Relaxed structures from a DFT study of one Pb atom on free-standing monolayer 1H-MoS2 with a vacancy of one Mo and three of its S neighbours (cut from the upper face)

They can include metastable forms and reference structures, such as a clean host or a free molecule. Learned potentials proposed many of the starting structures, and made any amorphous part.

A slab (Mo26PbS51), relaxed in r2SCAN+rVV10:
78
Lattice="14.2758 8.2421 0 -14.2758 8.2421 0 0 0 17" pbc="T T F"
S 0.037 1.843 6.496
S -1.631 4.602 6.552
S 1.602 4.612 6.564
S 4.739 4.553 6.635
S -3.212 7.312 6.646
S 9.49 7.321 6.587
S -0.02 7.354 6.617
S -11.124 9.957 6.598
S -7.966 10.049 6.65
S 11.093 10.043 6.55
S -6.365 12.802 6.64
S -3.146 12.792 6.634
S 0.017 12.834 6.645
S -4.796 4.543 6.659
S -9.58 7.276 6.656
S -6.38 7.292 6.666
S 3.167 7.331 6.65
S 6.319 7.322 6.652
S -4.787 10.05 6.653
S -1.61 10.068 6.661
S 1.567 10.079 6.665
S 4.738 10.085 6.679
S 7.914 10.072 6.675
S 6.297 12.811 6.7
S 3.106 12.873 6.699
S -1.242 15.705 7.215
Mo -1.539 2.739 7.999
Mo 1.522 2.756 8.018
Mo -0.022 5.484 8.126
Mo 11.093 8.191 8.076
Mo 4.706 2.725 8.184
Mo -6.368 5.468 8.236
Mo -3.19 5.465 8.186
Mo 3.155 5.479 8.188
Mo 6.322 5.48 8.197
Mo -11.132 8.194 8.23
Mo -7.972 8.22 8.209
Mo -4.79 8.22 8.214
Mo -1.612 8.224 8.195
Mo 1.566 8.23 8.202
Mo 4.741 8.236 8.221
Mo 7.922 8.22 8.204
Mo 9.547 10.948 8.198
Mo -6.373 10.971 8.202
Mo -3.205 10.967 8.217
Mo -0.026 10.978 8.225
Mo 3.14 10.994 8.229
Mo 6.329 10.977 8.243
Mo -4.754 13.732 8.174
Mo -1.589 13.674 8.186
Mo 1.489 13.74 8.26
Mo 4.704 13.742 8.255
S -13.085 7.593 9.241
S -2.968 1.721 9.671
S 3.007 1.828 9.711
S -1.551 4.492 9.666
S 1.509 4.521 9.678
S 4.73 4.551 9.745
S 7.928 4.576 9.737
S -0.026 7.285 9.729
S 9.577 7.316 9.716
S -7.982 10.069 9.747
S -4.746 4.532 9.759
S -6.376 7.312 9.776
S -3.189 7.29 9.754
S 3.146 7.3 9.759
S 6.338 7.307 9.764
S -9.579 7.359 9.79
S -1.617 10.043 9.767
S 7.958 10.044 9.765
S -4.795 10.055 9.768
S 1.558 10.051 9.77
S 4.731 10.065 9.789
S -3.193 12.832 9.756
S -0.074 12.831 9.811
S 3.066 12.837 9.793
S 6.314 12.811 9.8
Pb 0.104 1.781 10.504

A slab (Mo26PbS51), relaxed in r2SCAN+rVV10:
78
Lattice="14.2758 8.2421 0 -14.2758 8.2421 0 0 0 17" pbc="T T F"
Pb 1.213 15.779 6.493
S -3.203 1.848 7.245
S -1.604 4.565 7.301
S 1.636 4.579 7.332
S 9.519 7.348 7.302
S -3.149 12.777 7.332
S -7.959 4.595 7.401
S -4.779 4.583 7.372
S 4.76 4.576 7.375
S -9.593 7.32 7.406
S -6.368 7.321 7.383
S -3.183 7.322 7.364
S 0.003 7.326 7.355
S 3.183 7.339 7.372
S 6.342 7.338 7.364
S -11.12 10.005 7.362
S -7.94 10.072 7.372
S -4.763 10.058 7.372
S -1.583 10.074 7.375
S 1.583 10.082 7.372
S 4.752 10.097 7.383
S 7.917 10.09 7.373
S -6.344 12.818 7.355
S 0.052 12.87 7.363
S 3.142 12.89 7.405
S 0.116 1.59 7.714
S -1.321 15.59 7.711
Mo -1.603 2.713 8.777
Mo 11.122 8.272 8.778
Mo -4.741 2.736 8.902
Mo 1.625 2.802 8.88
Mo -6.356 5.494 8.943
Mo -3.166 5.481 8.908
Mo 0.008 5.463 8.881
Mo 3.177 5.507 8.931
Mo 6.351 5.503 8.915
Mo -7.957 8.249 8.932
Mo -4.767 8.232 8.932
Mo -1.59 8.232 8.915
Mo 1.587 8.244 8.921
Mo 7.945 8.244 8.909
Mo 4.763 8.255 8.932
Mo -9.524 10.983 8.926
Mo -6.346 10.987 8.92
Mo -3.181 10.98 8.931
Mo 0.002 10.998 8.927
Mo 3.154 11.009 8.932
Mo 6.34 11 8.943
Mo -4.728 13.745 8.881
Mo -1.616 13.678 8.879
Mo -9.551 5.514 8.961
Mo -11.177 8.241 8.984
Mo 1.553 13.8 8.984
S -12.925 7.462 10.332
S -3.037 1.752 10.399
S -1.551 4.478 10.406
S 9.62 7.344 10.408
S 3.102 1.862 10.499
S -7.941 4.585 10.507
S -4.739 4.559 10.473
S 1.558 4.578 10.476
S 4.769 4.58 10.477
S 7.957 4.6 10.453
S -6.362 7.33 10.492
S -3.166 7.303 10.476
S -0.005 7.293 10.453
S 3.174 7.336 10.487
S 6.368 7.332 10.476
S -9.571 7.37 10.502
S -7.94 10.084 10.481
S -4.766 10.068 10.487
S -1.582 10.064 10.477
S 1.573 10.077 10.482
S 4.747 10.086 10.492
S 7.958 10.067 10.473
S -3.185 12.847 10.476
S 3.109 12.846 10.502
S -0.063 12.868 10.497

A slab (Mo26PbS51), relaxed in r2SCAN+rVV10:
78
Lattice="14.2758 8.2421 0 -14.2758 8.2421 0 0 0 17" pbc="T T F"
Pb -1.273 0.736 5.997
S -3.122 1.804 7.76
S -1.601 4.645 7.777
S 1.64 4.62 7.803
S 9.452 7.305 7.776
S 0.009 7.358 7.85
S -11.072 10.044 7.823
S -3.181 12.754 7.803
S 0.041 12.807 7.821
S -7.964 4.598 7.908
S -4.778 4.58 7.873
S 4.766 4.585 7.865
S -9.576 7.329 7.89
S -6.363 7.313 7.886
S -3.19 7.328 7.872
S 6.334 7.34 7.871
S 3.191 7.352 7.87
S -4.772 10.044 7.871
S -7.927 10.057 7.87
S -1.588 10.063 7.865
S 1.603 10.078 7.869
S 4.761 10.095 7.885
S 7.921 10.09 7.872
S -6.368 12.797 7.851
S 3.141 12.871 7.889
S 0.066 1.689 8.087
S -1.433 15.58 8.082
Mo 1.646 2.826 9.328
Mo -1.506 2.852 9.26
Mo 11.051 8.122 9.258
Mo -1.623 13.645 9.327
Mo -4.729 2.73 9.387
Mo -6.351 5.49 9.446
Mo -3.164 5.486 9.414
Mo 0.012 5.499 9.37
Mo 3.179 5.516 9.416
Mo 6.347 5.499 9.417
Mo -7.946 8.237 9.434
Mo -4.771 8.229 9.438
Mo -1.589 8.238 9.417
Mo 7.943 8.239 9.413
Mo -11.137 8.288 9.44
Mo 1.596 8.252 9.422
Mo 4.764 8.259 9.438
Mo -9.511 10.989 9.411
Mo -6.349 10.976 9.423
Mo -3.187 10.973 9.416
Mo 0.003 10.984 9.41
Mo 3.169 11.005 9.433
Mo 6.346 10.997 9.445
Mo -4.756 13.725 9.37
Mo 1.528 13.742 9.438
Mo -9.566 5.523 9.457
S -13.147 7.589 10.265
S -2.976 1.72 10.815
S -1.527 4.534 10.939
S 1.558 4.572 10.949
S 9.585 7.299 10.939
S -3.179 12.849 10.948
S 3.095 1.874 10.96
S -4.731 4.534 10.968
S -7.952 4.591 11.003
S 4.763 4.58 10.972
S -6.359 7.319 11.001
S -3.167 7.307 10.981
S 0.004 7.311 10.955
S 3.175 7.332 10.987
S 6.364 7.332 10.981
S -9.591 7.387 10.996
S -7.94 10.075 10.981
S -4.762 10.068 10.987
S -1.585 10.07 10.972
S 1.58 10.081 10.98
S 4.758 10.09 11.001
S 7.983 10.072 10.968
S -6.329 12.825 10.955
S -0.075 12.865 10.959
S 3.083 12.854 10.995

A slab (Mo26PbS51), relaxed in r2SCAN+rVV10:
78
Lattice="14.2758 8.2421 0 -14.2758 8.2421 0 0 0 17" pbc="T T F"
S -3.199 1.848 6.887
S -0.001 1.82 6.898
S 3.197 1.848 6.887
S -1.612 4.609 6.913
S 1.611 4.609 6.913
S -12.699 7.331 6.893
S -9.48 7.334 6.913
S 9.479 7.335 6.913
S 12.697 7.331 6.891
S -3.186 12.784 6.912
S -0.001 12.791 6.885
S 3.185 12.785 6.912
S -7.916 4.571 6.988
S -4.764 4.579 6.994
S 4.763 4.579 6.994
S 7.915 4.571 6.987
S -6.337 7.328 7.008
S -3.178 7.333 7.008
S -0.001 7.344 6.988
S 3.177 7.334 7.008
S 6.336 7.328 7.008
S -7.93 10.079 6.994
S -4.763 10.066 7.008
S -1.583 10.07 6.993
S 1.582 10.07 6.993
S 4.761 10.066 7.008
S 7.928 10.08 6.994
Mo -1.56 2.755 8.372
Mo 1.559 2.755 8.372
Mo -11.113 8.216 8.372
Mo 11.112 8.216 8.371
Mo -1.606 13.758 8.37
Mo 1.605 13.757 8.37
Mo -4.738 2.736 8.527
Mo 4.736 2.736 8.527
Mo -9.541 5.509 8.498
Mo -3.163 5.481 8.543
Mo -0.001 5.468 8.498
Mo 3.162 5.481 8.543
Mo 9.54 5.509 8.498
Mo -7.949 8.241 8.542
Mo 7.948 8.242 8.543
Mo -3.166 11.006 8.542
Mo -0.001 11.015 8.526
Mo 3.164 11.006 8.542
Mo -6.345 5.494 8.557
Mo 6.343 5.494 8.557
Mo -4.759 8.243 8.571
Mo -1.586 8.245 8.557
Mo 1.584 8.245 8.557
Mo 4.758 8.243 8.571
Mo -6.348 10.99 8.557
Mo 6.346 10.991 8.557
Pb 0 16.482 9.332
S -3.027 1.749 9.997
S 3.026 1.749 9.996
S -1.54 4.484 10.039
S 1.538 4.484 10.039
S -9.625 7.334 10.038
S 9.624 7.335 10.038
S -3.113 12.911 10.038
S 3.112 12.91 10.038
S -0.001 12.99 9.995
S -7.963 4.598 10.09
S -4.741 4.555 10.101
S 4.739 4.555 10.101
S 7.962 4.598 10.089
S -6.367 7.328 10.115
S -3.163 7.308 10.115
S -0.001 7.291 10.09
S 3.161 7.308 10.115
S 6.366 7.327 10.115
S -7.962 10.071 10.101
S -4.748 10.093 10.114
S -1.574 10.103 10.1
S 1.573 10.103 10.1
S 4.747 10.093 10.115
S 7.961 10.071 10.101
